Relaxed crystal structures

FeO2 (C2/m), relaxed in r2SCAN+U:
{"group": "C2/m", "cell": {"a": 11.195, "b": 3.124, "c": 3.851, "beta": 101.16}, "sites": [["Fe", "4i", 0.6674, 0, 0.2012], ["O", "4i", 0.0501, 0, 0.1477], ["O", "4i", 0.7071, 0, 0.7239]]}
